Relaxed crystal structures

Nb2O5 (C2), relaxed in r2SCAN:
{"group": "C2", "cell": {"a": 6.089, "b": 5.152, "c": 5.763, "beta": 118.44}, "sites": [["Nb", "4c", 0.1908, 0, 0.7944], ["O", "2a", 0, 0.2421, 0], ["O", "4c", 0.0765, 0.6739, 0.8529], ["O", "4c", 0.1758, 0.0224, 0.4633]]}

Ba4Nb2O9 (P-6), relaxed in r2SCAN:
{"group": "P-6", "cell": {"a": 10.355, "c": 8.412}, "sites": [["Ba", "3j", 0.0007, 0.3549, 0], ["Ba", "3k", 0.005, 0.3208, 0.5], ["Ba", "6l", 0.3302, 0.3263, 0.2363], ["Nb", "2g", 0, 0, 0.3176], ["Nb", "2h", "1/3", "2/3", 0.182], ["Nb", "2i", "2/3", "1/3", 0.1823], ["O", "3j", 0.1972, 0.6937, 0], ["O", "3j", 0.5174, 0.3385, 0], ["O", "3k", 0.1567, 0.1484, 0.5], ["O", "6l", 0.0224, 0.1724, 0.2186], ["O", "6l", 0.1526, 0.5315, 0.28], ["O", "6l", 0.4927, 0.1853, 0.2792]]}

CaNb2O6 (Pnma), relaxed in r2SCAN:
{"group": "Pnma", "cell": {"a": 11.148, "b": 7.487, "c": 5.355}, "sites": [["Ca", "4c", 0.0421, 0.25, 0.5405], ["Nb", "8d", 0.1424, 0.9916, 0.0286], ["O", "8d", 0.9734, 0.0413, 0.2302], ["O", "8d", 0.2114, 0.0616, 0.3727], ["O", "4c", 0.1441, 0.25, 0.9517], ["O", "4c", 0.1211, 0.75, 0.1674]]}
